Relaxed surfaces of K2Pb2O3 (I213)

Miller indices refer to the conventional cell with roughly a = 8.4 Å. A slab's termination, or an adsorbate's site, needn't be the most stable one. Unless it was free, the lattice is the bulk crystal's, which may come from another functional.

A (110) slab (16 K, 24 O and 16 Pb atoms), relaxed in r2SCAN+rVV10 with the first 22 atoms held:
56
Lattice="7.2311 0 0 -2.4104 13.635 0 0 0 27.3683" pbc="T T F"
K -0.119 5.281 11.917
K 2.292 12.099 11.917
K 2.767 1.704 12.208
Pb 6.161 1.704 12.208
Pb 1.34 8.522 12.208
K 5.177 8.522 12.208
Pb 3.57 5.177 12.318
Pb -1.25 11.994 12.318
O 5.005 3.539 12.434
O 0.184 10.357 12.434
O 5.005 0.591 13.684
O 0.184 7.409 13.684
O 2.226 1.574 14.934
O 4.636 8.391 14.934
Pb 1.16 3.472 15.05
Pb 3.57 10.29 15.05
K 4.702 3.073 15.16
Pb 5.981 6.69 15.16
K -0.119 9.89 15.16
Pb 1.16 13.508 15.16
K 7.112 0.168 15.451
K 2.292 6.986 15.451
O 2.705 3.982 8.134
Pb 3.563 0.009 9.128
K 2.306 6.288 9.095
Pb 6.018 6.843 9.123
O 2.205 11.638 9.194
Pb 1.192 3.247 9.259
O -0.168 5.021 9.259
K 4.642 13.393 9.332
K 4.786 3.575 9.479
Pb 3.36 9.92 9.479
K -0.167 10.356 9.576
O 4.968 0.869 10.517
O 0.243 7.915 10.467
O 4.58 6.336 10.705
O -0.253 12.984 10.683
O 4.679 10.925 10.811
O 2.156 4.061 11.164
O 2.644 4.42 16.26
O 2.213 9.801 16.639
O 5.046 11.109 16.569
O -0.197 2.747 16.664
O -0.197 7.623 16.83
O 4.633 0.614 16.91
K 4.708 8.541 17.763
K 2.279 1.964 17.903
Pb -0.838 12.079 17.886
O 2.6 7.061 18.117
K 2.849 11.964 18.094
O 0.235 0 18.201
K 0.358 5.115 18.203
Pb 3.683 5.095 18.201
Pb 1.168 8.592 18.225
Pb 6.012 1.731 18.252
O 2.355 4.028 19.294

A (110) slab (24 K, 36 O and 24 Pb atoms), relaxed in r2SCAN+rVV10 with the first 30 atoms held:
84
Lattice="7.2311 0 0 -2.4104 13.635 0 0 0 33.2724" pbc="T T F"
O 5.005 0.591 13.684
O 0.184 7.409 13.684
O 2.226 1.574 14.934
O 4.636 8.391 14.934
Pb 1.16 3.472 15.05
Pb 3.57 10.29 15.05
K 4.702 3.073 15.16
Pb 5.981 6.69 15.16
K -0.119 9.89 15.16
Pb 1.16 13.508 15.16
K 7.112 0.168 15.451
K 2.292 6.986 15.451
O 2.595 4.391 16.41
O 5.005 11.209 16.41
O -0.184 2.817 16.636
O 2.226 9.635 16.636
O 4.636 0.722 16.862
O -0.184 7.539 16.862
K 2.292 1.872 17.821
K 4.702 8.69 17.821
K 0.357 5.113 18.112
Pb 3.751 5.113 18.112
Pb -1.07 11.931 18.112
K 2.767 11.931 18.112
Pb 5.981 1.768 18.223
Pb 1.16 8.586 18.223
O 0.184 0.13 18.338
O 2.595 6.948 18.338
O 2.595 4 19.588
O 5.005 10.818 19.588
O 2.682 3.997 8.08
K 2.285 6.283 9.069
Pb 6.007 6.825 9.104
Pb 1.097 13.613 9.137
Pb 1.181 3.234 9.201
O -0.191 4.998 9.243
O 2.165 11.626 9.236
K 4.579 13.358 9.345
K 4.756 3.555 9.431
Pb 3.294 9.888 9.501
K -0.206 10.334 9.586
O 4.907 0.875 10.511
O 0.219 7.882 10.474
O 4.562 6.304 10.677
O -0.314 12.971 10.687
O 4.65 10.858 10.801
O 2.152 4.055 11.117
K -0.128 5.227 11.901
K 2.228 12.135 12.004
K 2.731 1.716 12.191
Pb 6.13 1.713 12.172
K 5.193 8.421 12.222
Pb 1.327 8.512 12.202
Pb 3.547 5.172 12.278
Pb -1.317 11.946 12.309
O 4.998 3.517 12.443
O 0.148 10.366 12.434
O 2.235 11.817 20.797
O -0.184 4.99 20.86
Pb 3.613 0.125 20.973
K 2.347 6.417 21.047
Pb -1.172 6.901 21.005
Pb 1.183 3.265 21.086
Pb 3.572 10.163 21.091
K 4.743 13.368 21.096
K -0.122 10.509 21.28
K 4.74 3.542 21.364
O 5.109 1.014 22.199
O 0.295 7.661 22.54
O 4.66 6.405 22.573
O -0.161 13.051 22.557
O 2.254 4.188 22.735
O 4.665 10.944 22.813
K -0.068 5.135 23.696
Pb 1.634 8.723 23.77
K 2.315 12.231 23.821
O 5.045 3.662 24.037
K 5.309 8.609 23.966
O 0.272 10.277 24.031
Pb 3.611 5.196 24.133
K 2.79 1.741 24.16
Pb 6.123 1.704 24.166
Pb -1.161 12.006 24.153
O 4.777 0.642 25.24
